Relaxed structures from a DFT study of these cases:
- an O vacancy with added F near the interface of amorphous HfO2 on amorphous In3GaZn2O8
- an O vacancy near the interface of amorphous HfO2 on amorphous In3GaZn2O8

They can include metastable forms and reference structures, such as a clean host or a free molecule. Learned potentials proposed many of the starting structures, and made any amorphous part.

A periodic cell (FGa10Hf40In30O160Zn20, charge -1), relaxed in r2SCAN:
261
Lattice="11 0 0 0 11 0 0 0 26.6804" pbc="T T T"
O 4.343 5.726 0.303
In 1.715 9.249 0.258
O 5.07 -0.001 0.496
Ga 0.826 4.072 0.729
O 3.464 8.26 0.701
O 10.479 5.38 0.842
In 9.634 1.819 0.955
Zn 5.103 1.877 1.056
O 0.388 7.781 1.121
O 6.975 5.295 1.398
Zn 6.895 7.391 1.43
O 7.405 9.663 1.475
O 8.843 7.348 1.64
In 9.621 9.407 1.785
O 0.592 2.607 1.908
O 1.928 5.062 1.938
O 0.714 10.215 1.895
In 1.889 0.954 1.954
In 4.858 9.511 1.955
In 3.638 6.499 2.073
Zn 7.226 0.405 2.32
In 8.866 5.217 2.263
O 3.58 2.158 2.368
Ga 0.725 6.453 2.395
O 9.239 0.405 2.483
O 6.437 2.289 2.474
Zn 5.939 4.139 2.514
O 9.153 3.178 2.734
O 5.343 7.601 2.72
O 3.12 10.411 2.933
Zn 3.009 3.78 3.253
O 2.105 7.334 3.283
O 4.56 5.028 3.459
O 5.767 10.728 3.54
O 10.49 5.838 3.595
In 1.545 9.244 3.732
Zn 4.228 0.875 3.809
Zn 7.769 2.433 3.932
O 10.276 9.107 3.865
In 10.962 3.448 4.019
O 7.829 5.579 4.148
O 0.644 1.329 4.325
In 9.128 7.341 4.481
In 9.961 0.125 4.556
In 5.704 6.595 4.657
O 7.188 8.118 4.722
O 1.863 3.939 4.751
O 8.009 0.674 4.91
In 6.62 9.938 5.331
O 3.448 1.419 5.429
O 7.039 3.102 5.599
O 9.787 3.712 5.685
O 3.821 6.973 5.719
Ga 8.088 4.664 5.808
O 1.817 9.262 5.802
In 2.617 5.277 6.166
In 1.499 1.341 6.291
O 6.259 5.487 6.309
O 9.746 7.83 6.305
O 4.702 9.78 6.306
O 10.68 0.073 6.623
Ga 3.345 8.514 6.601
Ga 4.248 0.51 6.818
Zn 5.495 3.624 6.8
Zn 0.129 9.126 6.785
In 7.619 1.464 6.898
O 7.45 10.388 7.191
O 1.022 5.621 7.336
O 5.573 1.612 7.388
O 3.785 4.162 7.425
O 8.672 5.394 7.413
O 2.76 0.458 7.869
In 10.481 4.186 7.859
O 0.799 2.393 8.005
Ga 9.358 7.148 7.978
O 8.987 2.387 8.059
Zn 6.688 5.988 8.118
O 2.981 8.252 8.427
O 10.763 8.38 8.495
In 10.251 0.784 8.62
O 6.356 4.043 8.785
O 7.667 7.603 8.771
Zn 1.218 6.833 8.905
In 7.137 9.697 9.101
O 10.373 6.105 9.192
F 0.773 10.401 9.331
Zn 5.426 1.38 9.399
In 4.341 4.498 9.44
Zn 2.075 2.128 9.475
In 2.895 10.097 9.505
O 5.343 6.435 9.645
O 5.056 10.441 9.607
O 7.28 1.168 9.788
O 9.126 10.151 9.752
O 4.007 2.512 9.911
In 7.92 3.252 9.891
O 9.891 3.901 10.012
O 2.649 5.649 10.112
Ga 10.533 8.87 10.277
In 3.7 7.381 10.507
O 10.421 1.233 10.63
O 1.26 7.937 10.717
Ga 9.727 5.747 10.837
O 2.441 0.589 10.86
In 6.972 7.055 10.956
O 1.612 3.012 11.24
O 9.255 7.631 11.19
O 6.693 9.098 11.153
O 7.919 5.244 11.257
In 8.549 0.548 11.353
O 3.57 9.158 11.497
Ga 5.198 10.13 11.603
Zn 0.806 0.373 11.822
In 10.57 2.995 11.81
In 3.618 2.002 12.005
O 8.403 2.609 11.987
In 2.019 4.878 12.018
O 4.008 4.114 12.132
O 10.817 9.694 12.084
O 10.847 5.218 12.234
O 5.475 0.905 12.265
O 5.244 6.829 12.418
In 1.336 8.31 12.78
Zn 8.047 4.227 12.993
In 9.106 8.707 13.03
O 8.057 10.596 13.094
O 10.849 1.41 13.226
Ga 4.959 5.196 13.219
O 2.226 6.465 13.438
O 2.676 1.037 13.644
O 5.204 9.846 13.649
O 6.357 4.183 13.797
O 10.662 7.54 13.918
Zn 5.821 8.008 13.918
O 1.205 3.879 13.962
O 7.673 7.579 13.96
Hf 6.374 0.421 14.215
Zn 3.388 10.37 14.35
O 9.258 4.628 14.439
Hf 0.087 5.629 14.395
Hf 1.204 2.031 14.715
O 2.258 8.779 14.67
Zn 9.806 0.672 14.751
O 4.318 5.345 14.99
O 5.235 1.961 15.098
O 8.076 0.487 15.409
Hf 3.113 6.977 15.373
O 0.497 10.93 15.433
Zn 8.317 6.712 15.514
O 4.891 7.99 15.649
O 10.439 2.412 15.715
Hf 5.819 3.939 15.754
O 1.534 5.843 15.959
O 5.84 10.768 16.16
O 2.482 2.397 16.254
O 10.037 5.988 16.277
O 3.129 10.736 16.312
O 7.497 2.855 16.387
Hf 9.288 3.89 16.421
O 6.956 5.488 16.373
Hf 1.391 9.74 16.69
Hf 4.342 1.244 16.83
O 7.659 7.976 17.003
Hf 5.814 8.942 17.167
Hf 7.793 0.964 17.326
O 4.661 3.449 17.345
O 2.522 7.848 17.317
O 10.814 8.316 17.391
O 0.134 4.12 17.631
Hf 0.633 6.439 17.697
O 9.486 10.714 17.659
Hf 2.021 3.342 17.925
O 8.632 4.668 18.218
O 5.94 1.299 18.302
O 9.231 2.091 18.288
Hf 7.088 6.038 18.332
Hf 9.039 8.836 18.314
O 5.316 7.401 18.413
O 4.501 9.903 18.527
O 7.227 10.049 18.507
O 1.3 10.677 18.494
O 3.37 1.911 18.683
O 2.193 5.191 18.761
O 0.9 2.141 19.135
Hf 10.485 0.576 19.238
O 5.99 4.844 19.348
Hf 3.602 8.154 19.339
Hf 5.243 3.026 19.425
Hf 10.042 3.689 19.443
O 10.674 5.882 19.528
O 8.352 7.216 19.476
O 1.475 7.725 19.743
O 10.009 9.504 19.994
Hf 5.907 10.709 20.021
Hf 2.508 0.679 20.076
O 6.831 2.46 20.494
O 4.527 1.047 20.721
O 9.826 1.948 20.726
O 8.715 4.522 20.744
Hf 1.524 5.788 20.654
O 3.626 6.61 20.664
O 2.73 9.707 20.725
O 5.111 9.055 20.918
O 0.647 0.19 21.013
O 0.488 4 21.049
O 4.285 3.704 21.124
Hf 9.289 6.371 21.138
Hf 0.704 9.086 21.183
O 7.346 10.687 21.371
O 2.307 1.932 21.707
O 0.094 6.993 21.894
Hf 7.486 3.492 21.99
Hf 0.327 2.15 22.077
O 8.02 7.633 22.085
Hf 4.403 5.504 22.2
O 6.413 5.215 22.374
O 2.264 5.648 22.541
Hf 4.154 2.154 22.631
Hf 3.913 9.139 22.571
Hf 8.202 9.549 22.655
O 1.962 8.577 22.817
O 10.216 9.409 22.792
O 4.196 0.036 23.102
O 8.853 5.388 23.096
O 6.188 2.369 23.247
O 8.894 2.625 23.28
O 4.807 7.373 23.271
O 4.031 4.059 23.604
O 0.6 0.672 23.723
O 0.441 3.253 23.812
Hf 7.254 6.608 23.799
Hf 1.348 6.883 23.818
O 8.614 10.938 24.246
O 7.264 8.672 24.257
O 3.209 1.84 24.539
Hf 9.731 4.204 24.533
Hf 7.52 1.721 24.682
Hf 10.498 10.252 24.686
O 3.75 9.203 24.844
O 6.133 0.2 24.912
O 10.92 5.923 24.884
O 5.753 5.79 24.979
O 2.796 6.311 25.047
Hf 4.127 0.124 25.243
O 0.575 8.506 25.237
Hf 1.177 1.886 25.264
O 8.053 3.527 25.495
O 8.383 6.313 25.5
Hf 3.857 4.304 25.573
Hf 4.485 7.381 25.576
Hf 7.269 9.902 26.081
O 10.851 0.554 26.204
O 10.6 3.103 26.186
O 9.279 9.157 26.223
O 5.298 3.117 26.289
O 2.167 3.506 26.268
Zn 6.731 4.676 26.287
Hf 10.027 7.115 26.338
O 2.389 0.311 26.492
O 7.933 0.968 26.631
O 6.042 8.284 26.55

A periodic cell (FGa10Hf40In30O160Zn20, charge +1), relaxed in r2SCAN:
261
Lattice="11 0 0 0 11 0 0 0 26.6804" pbc="T T T"
O 4.348 5.75 0.327
In 1.71 9.264 0.262
O 5.056 0.026 0.506
Ga 0.813 4.108 0.725
O 3.458 8.281 0.711
O 10.448 5.435 0.849
In 9.627 1.851 0.952
Zn 5.079 1.895 1.064
O 0.319 7.817 1.151
O 7.002 5.354 1.395
Zn 6.901 7.449 1.508
O 7.407 9.691 1.471
In 9.626 9.428 1.775
In 1.881 0.992 1.941
O 0.578 2.648 1.913
O 1.916 5.103 1.925
O 0.706 10.258 1.862
In 4.839 9.541 1.961
In 3.634 6.54 2.092
O 8.774 7.428 2.1
Zn 7.208 0.449 2.279
In 8.861 5.224 2.312
O 3.571 2.178 2.385
Zn 5.915 4.176 2.438
Ga 0.703 6.473 2.415
O 9.221 0.43 2.462
O 6.421 2.326 2.479
O 9.135 3.187 2.769
O 5.332 7.649 2.773
O 3.109 10.451 2.932
Zn 3 3.82 3.216
O 2.082 7.374 3.28
O 4.566 5.048 3.45
O 5.758 10.755 3.534
O 10.514 5.805 3.64
In 1.52 9.293 3.685
Zn 4.212 0.901 3.833
O 10.309 9.182 3.881
Zn 7.706 2.48 3.958
In 10.969 3.47 4.015
O 7.82 5.582 4.215
O 0.647 1.341 4.301
In 9.101 7.428 4.359
In 9.919 0.191 4.497
O 1.88 3.945 4.74
In 5.721 6.577 4.666
O 7.967 0.71 4.911
O 7.18 8.09 4.917
In 6.592 9.96 5.314
O 3.461 1.384 5.492
O 7.016 3.126 5.672
O 9.767 3.694 5.69
O 3.814 6.951 5.669
O 1.812 9.347 5.76
Ga 8.069 4.684 5.862
In 2.655 5.245 6.143
In 1.501 1.189 6.247
O 9.727 7.972 6.276
O 4.703 9.757 6.334
O 6.279 5.521 6.384
O 10.6 0.054 6.549
Ga 3.321 8.509 6.507
Zn 0.153 9.142 6.741
Ga 4.226 0.462 6.899
In 7.593 1.454 6.903
Zn 5.483 3.61 6.898
O 7.45 10.38 7.194
O 5.55 1.592 7.437
O 1.06 5.549 7.36
O 3.817 4.277 7.535
O 8.777 5.401 7.461
In 10.548 4.099 7.707
Ga 8.913 7.213 7.688
O 2.72 0.347 7.927
O 0.793 2.297 7.939
O 8.979 2.39 8.072
Zn 6.276 6.071 8.184
O 2.832 8.148 8.256
In 10.236 0.73 8.537
O 7.43 7.624 8.706
F 0.58 9.966 8.734
O 6.307 4.07 8.847
O 10.358 7.717 8.814
Zn 1.647 6.664 8.87
In 7.032 9.755 9.106
O 10.676 6.384 9.34
Zn 5.418 1.321 9.438
Zn 2.109 1.921 9.354
In 4.293 4.448 9.601
In 2.757 9.805 9.556
O 4.966 10.385 9.636
O 7.284 1.098 9.748
O 9.13 10.069 9.692
In 7.964 3.311 9.799
O 3.969 2.426 9.896
O 9.983 4.111 9.865
O 5.262 6.421 9.857
O 2.644 5.686 10.278
Ga 10.445 8.873 10.373
O 10.452 1.161 10.535
O 1.25 8.255 10.647
O 2.299 0.434 10.747
Ga 9.747 5.795 10.885
In 7.008 7.061 10.979
O 1.655 2.949 11.202
O 7.957 5.238 11.239
In 3.802 7.158 11.21
O 6.698 9.1 11.17
In 8.559 0.53 11.312
O 9.208 7.62 11.272
In 10.6 2.98 11.625
O 3.576 9.132 11.61
Ga 5.188 10.115 11.612
O 8.463 2.642 11.807
Zn 0.795 0.372 11.903
In 3.556 1.907 11.938
O 4.065 4.083 12.076
In 2.021 4.767 12.134
O 10.849 5.16 12.24
O 10.724 9.734 12.167
O 5.428 0.891 12.259
O 5.438 6.745 12.573
In 1.33 8.358 12.769
Zn 8.039 4.15 12.962
O 2.59 6.606 13.136
In 9.105 8.743 13.132
O 8.05 10.651 13.082
O 10.807 1.494 13.179
Ga 5.001 5.079 13.277
O 2.587 0.964 13.558
O 5.225 9.837 13.679
O 6.38 4.048 13.835
O 10.716 7.461 13.84
O 1.254 3.914 13.995
Zn 5.885 8.031 14.023
O 7.724 7.615 14.063
Hf 6.354 0.432 14.245
Zn 3.387 10.351 14.335
Hf 10.972 5.56 14.41
O 9.188 4.568 14.451
Zn 9.784 0.696 14.713
Hf 1.186 2.014 14.718
O 2.237 8.759 14.652
O 4.301 5.302 14.994
O 5.182 1.928 15.128
O 8.071 0.488 15.41
Hf 3.139 7.005 15.357
O 0.484 10.929 15.388
Zn 8.281 6.681 15.6
O 10.444 2.415 15.687
O 4.899 7.978 15.691
Hf 5.793 3.901 15.811
O 1.492 5.923 15.834
O 2.465 2.35 16.246
O 5.857 10.754 16.181
O 10.003 5.948 16.274
O 3.12 10.698 16.28
O 7.465 2.828 16.418
O 6.907 5.471 16.411
Hf 9.26 3.846 16.464
Hf 1.365 9.732 16.687
Hf 4.328 1.182 16.869
O 7.655 7.959 17.044
Hf 5.826 8.943 17.217
Hf 7.792 0.937 17.342
O 2.514 7.838 17.281
O 4.61 3.433 17.374
O 10.808 8.296 17.375
O 0.16 4.121 17.602
Hf 0.655 6.423 17.666
O 9.489 10.702 17.664
Hf 2.05 3.325 17.92
O 9.257 2.104 18.241
O 8.633 4.667 18.233
O 5.944 1.286 18.318
Hf 9.051 8.822 18.338
Hf 7.076 6.032 18.373
O 5.318 7.404 18.447
O 4.498 9.927 18.525
O 7.236 10.041 18.53
O 1.301 10.676 18.477
O 3.369 1.872 18.686
O 2.202 5.201 18.719
O 0.911 2.147 19.13
Hf 10.499 0.58 19.229
Hf 5.239 3.005 19.449
Hf 10.069 3.697 19.444
O 5.986 4.824 19.371
Hf 3.609 8.168 19.37
O 10.691 5.885 19.51
O 8.356 7.207 19.499
O 1.496 7.733 19.734
O 10.025 9.498 19.998
Hf 5.919 10.724 20.047
Hf 2.514 0.677 20.102
O 6.842 2.44 20.494
Hf 1.544 5.789 20.634
O 4.532 1.057 20.735
O 9.834 1.954 20.703
O 3.636 6.603 20.658
O 2.732 9.713 20.735
O 8.74 4.518 20.756
O 5.106 9.062 20.914
O 0.646 0.193 21.009
O 0.506 4.002 21.039
O 4.287 3.7 21.137
Hf 9.307 6.369 21.15
Hf 0.711 9.084 21.19
O 7.354 10.689 21.393
O 2.309 1.932 21.72
O 0.122 6.996 21.881
Hf 7.493 3.484 21.985
Hf 0.328 2.148 22.076
O 8.036 7.633 22.096
Hf 4.424 5.506 22.204
O 6.433 5.213 22.38
O 2.282 5.634 22.526
Hf 3.928 9.146 22.591
Hf 4.158 2.167 22.653
Hf 8.211 9.544 22.67
O 1.98 8.583 22.823
O 10.228 9.409 22.801
O 4.201 0.048 23.112
O 8.873 5.402 23.108
O 6.199 2.368 23.248
O 8.912 2.619 23.27
O 4.816 7.374 23.27
O 4.055 4.074 23.621
O 0.612 0.673 23.724
O 0.454 3.251 23.808
Hf 7.27 6.61 23.808
Hf 1.396 6.877 23.794
O 7.261 8.67 24.266
O 8.625 10.928 24.265
Hf 9.741 4.19 24.515
O 3.221 1.857 24.555
Hf 7.528 1.718 24.683
Hf 10.512 10.265 24.688
O 6.14 0.203 24.922
O 10.959 5.914 24.852
O 3.77 9.207 24.852
O 5.778 5.811 24.997
O 2.822 6.312 25.049
O 0.59 8.498 25.237
Hf 4.132 0.132 25.252
Hf 1.187 1.9 25.267
O 8.055 3.538 25.474
O 8.42 6.352 25.524
Hf 3.859 4.326 25.59
Hf 4.509 7.392 25.594
Hf 7.279 9.9 26.083
O 10.839 0.582 26.196
O 10.604 3.14 26.191
O 9.287 9.125 26.246
O 5.306 3.16 26.328
O 2.167 3.522 26.28
Zn 6.758 4.693 26.295
Hf 10.11 7.106 26.26
O 2.381 0.323 26.483
O 7.93 0.986 26.636
O 6.055 8.288 26.585

A periodic cell (FGa10Hf40In30O160Zn20, charge +1), relaxed in r2SCAN:
261
Lattice="11 0 0 0 11 0 0 0 26.6804" pbc="T T T"
In 1.717 9.246 0.247
O 4.313 5.736 0.332
O 5.044 0.01 0.517
Ga 0.824 4.075 0.729
O 3.462 8.254 0.729
In 9.607 1.83 0.936
O 10.505 5.389 0.915
Zn 5.001 1.867 1.111
O 0.41 7.764 1.107
O 6.972 5.313 1.419
Zn 6.892 7.4 1.419
O 7.402 9.636 1.463
O 8.848 7.334 1.584
In 9.584 9.394 1.783
O 0.547 2.607 1.881
O 0.669 10.195 1.88
In 1.84 0.941 1.998
O 1.914 4.992 2.035
In 4.838 9.5 1.956
In 3.641 6.492 2.117
Zn 7.186 0.432 2.187
In 8.849 5.261 2.319
Zn 5.891 4.113 2.422
Ga 0.708 6.43 2.382
O 9.201 0.41 2.476
O 3.536 2.116 2.478
O 6.408 2.28 2.486
O 9.095 3.196 2.738
O 5.37 7.598 2.763
O 3.098 10.388 2.931
Zn 3.001 3.772 3.314
O 2.088 7.3 3.288
O 4.569 4.99 3.47
O 5.777 10.726 3.5
O 10.503 5.87 3.663
In 1.502 9.217 3.666
Zn 4.194 0.79 3.894
In 10.942 3.424 3.905
O 10.23 9.079 3.874
Zn 7.71 2.389 3.95
O 0.668 1.282 4.149
O 7.879 5.616 4.234
In 9.944 0.124 4.504
In 5.767 6.562 4.653
In 9.231 7.364 4.663
O 1.841 3.723 4.891
O 7.274 8.077 4.888
O 8.003 0.67 4.968
In 6.618 9.934 5.264
O 3.53 1.243 5.601
O 9.794 3.667 5.608
O 3.819 6.833 5.636
O 7.043 3.078 5.673
O 1.788 9.192 5.7
Ga 8.077 4.633 5.84
In 1.542 1.502 6.056
O 4.648 9.639 6.112
In 2.588 5.228 6.183
O 6.303 5.484 6.365
Ga 3.291 8.392 6.445
O 10.742 0.145 6.478
O 9.876 7.965 6.547
Zn 5.463 3.574 6.815
Zn 0.306 9.229 6.927
Ga 4.309 0.236 7.007
In 7.62 1.426 6.97
O 7.349 10.357 7.202
O 5.529 1.561 7.399
O 0.983 5.525 7.407
O 3.8 4.216 7.481
O 8.798 5.304 7.452
In 10.566 3.994 7.63
F 2.527 0.24 7.744
O 0.924 2.32 7.906
Ga 9.167 7.043 7.924
O 9.123 2.353 8.02
Zn 6.373 6.045 8.166
O 2.701 8.063 8.17
In 10.372 0.646 8.527
O 4.525 10.063 8.731
O 6.309 4.027 8.823
O 7.561 7.529 8.754
O 0.442 9.779 8.833
Zn 1.442 6.696 8.912
In 7.109 9.642 9.086
O 10.434 7.042 9.28
Zn 5.583 1.754 9.382
Zn 2.027 2.092 9.461
In 4.263 4.529 9.52
In 2.483 9.677 9.576
O 7.395 1.367 9.698
In 8.096 3.435 9.739
O 9.056 10.092 9.748
O 10.1 4.271 9.794
O 5.265 6.431 9.81
O 5.266 10.814 9.757
O 3.933 2.511 9.869
O 2.611 5.696 10.235
Ga 10.476 8.831 10.259
O 10.476 1.266 10.494
O 2.303 0.476 10.634
O 1.332 8.092 10.725
Ga 9.83 5.939 10.778
In 7.008 7.045 10.999
In 3.774 7.204 11.144
O 6.584 9.056 11.08
O 1.654 2.983 11.239
O 8.038 5.272 11.156
In 8.574 0.637 11.26
O 9.169 7.694 11.321
O 3.621 9.205 11.473
In 10.612 3.072 11.653
Ga 5.209 10.152 11.681
Zn 0.797 0.415 11.838
O 8.531 2.739 11.799
In 3.596 1.932 11.912
O 4.054 4.101 12.089
In 2.041 4.824 12.132
O 10.791 9.736 12.078
O 10.886 5.285 12.184
O 5.463 0.94 12.272
O 5.412 6.772 12.543
In 1.303 8.368 12.815
Zn 8.045 4.239 12.919
O 8.009 10.692 12.99
In 9.114 8.83 13.102
O 10.817 1.502 13.156
O 2.615 6.646 13.154
Ga 4.985 5.113 13.272
O 2.597 0.989 13.514
O 5.212 9.861 13.669
O 6.395 4.106 13.803
O 10.687 7.529 13.886
O 1.215 3.946 13.954
Zn 5.88 8.043 14.013
O 7.727 7.69 14.051
Hf 6.372 0.456 14.244
Zn 3.374 10.396 14.348
O 9.204 4.603 14.418
Hf 10.965 5.612 14.396
Zn 9.808 0.731 14.714
Hf 1.194 2.042 14.69
O 2.249 8.789 14.663
O 4.309 5.321 15
O 5.191 1.948 15.1
O 8.097 0.452 15.384
Hf 3.144 7.02 15.361
O 0.51 10.96 15.379
Zn 8.286 6.732 15.576
O 10.451 2.441 15.664
O 4.902 8.003 15.68
Hf 5.814 3.915 15.783
O 1.485 5.943 15.823
O 2.469 2.39 16.22
O 5.869 10.78 16.177
O 9.996 5.971 16.265
O 3.125 10.731 16.288
O 7.482 2.815 16.366
Hf 9.257 3.873 16.438
O 6.941 5.473 16.383
Hf 1.369 9.75 16.688
Hf 4.343 1.219 16.861
O 7.647 7.968 17.041
Hf 5.82 8.957 17.218
Hf 7.795 0.933 17.324
O 2.514 7.853 17.278
O 4.651 3.427 17.352
O 10.811 8.309 17.372
O 0.144 4.13 17.587
Hf 0.652 6.434 17.666
O 9.489 10.703 17.652
Hf 2.026 3.332 17.912
O 9.242 2.1 18.237
O 8.625 4.664 18.212
O 5.95 1.294 18.315
Hf 9.049 8.825 18.333
Hf 7.077 6.038 18.355
O 5.313 7.408 18.433
O 4.498 9.927 18.528
O 7.234 10.049 18.525
O 1.297 10.686 18.474
O 3.362 1.89 18.676
O 2.192 5.2 18.712
O 0.894 2.152 19.117
Hf 10.487 0.581 19.231
Hf 5.239 3.016 19.449
Hf 10.054 3.696 19.433
O 5.983 4.832 19.353
Hf 3.608 8.167 19.379
O 10.68 5.886 19.498
O 8.35 7.207 19.487
O 1.489 7.731 19.73
O 10.015 9.504 19.992
Hf 5.909 10.724 20.047
Hf 2.504 0.684 20.095
O 6.826 2.443 20.506
Hf 1.528 5.791 20.64
O 4.517 1.052 20.732
O 9.824 1.956 20.7
O 8.712 4.512 20.728
O 3.625 6.597 20.659
O 2.719 9.717 20.734
O 5.089 9.058 20.915
O 0.637 0.195 21.003
O 0.488 4.005 21.032
O 4.276 3.701 21.135
Hf 9.292 6.357 21.142
Hf 0.703 9.084 21.191
O 7.341 10.677 21.392
O 2.295 1.936 21.716
O 0.101 6.989 21.876
Hf 7.491 3.487 21.996
Hf 0.313 2.154 22.082
O 8.02 7.614 22.09
Hf 4.393 5.499 22.216
O 6.405 5.201 22.387
O 2.256 5.641 22.533
Hf 3.905 9.138 22.596
Hf 4.145 2.156 22.654
Hf 8.206 9.527 22.661
O 1.961 8.566 22.818
O 10.22 9.405 22.789
O 4.182 0.037 23.117
O 8.85 5.369 23.08
O 6.186 2.36 23.254
O 8.896 2.61 23.275
O 4.803 7.37 23.28
O 4.032 4.056 23.621
O 0.601 0.676 23.721
O 0.433 3.257 23.81
Hf 7.247 6.584 23.805
Hf 1.343 6.868 23.822
O 7.272 8.645 24.263
O 8.608 10.915 24.254
Hf 9.715 4.204 24.539
O 3.21 1.846 24.564
Hf 7.516 1.697 24.674
Hf 10.504 10.251 24.685
O 6.122 0.183 24.921
O 10.923 5.908 24.901
O 3.73 9.199 24.863
O 5.743 5.783 25.005
O 2.791 6.3 25.048
O 0.575 8.503 25.23
Hf 4.114 0.122 25.265
Hf 1.165 1.895 25.266
O 8.035 3.498 25.493
O 8.396 6.254 25.495
Hf 3.856 4.306 25.593
Hf 4.47 7.375 25.594
Hf 7.272 9.876 26.061
O 10.827 0.571 26.194
O 10.586 3.126 26.185
O 9.283 9.143 26.213
O 2.161 3.512 26.281
Zn 6.752 4.675 26.301
Hf 10.024 7.114 26.345
O 5.27 3.143 26.385
O 2.368 0.313 26.509
O 6.03 8.283 26.547
O 7.91 0.948 26.647
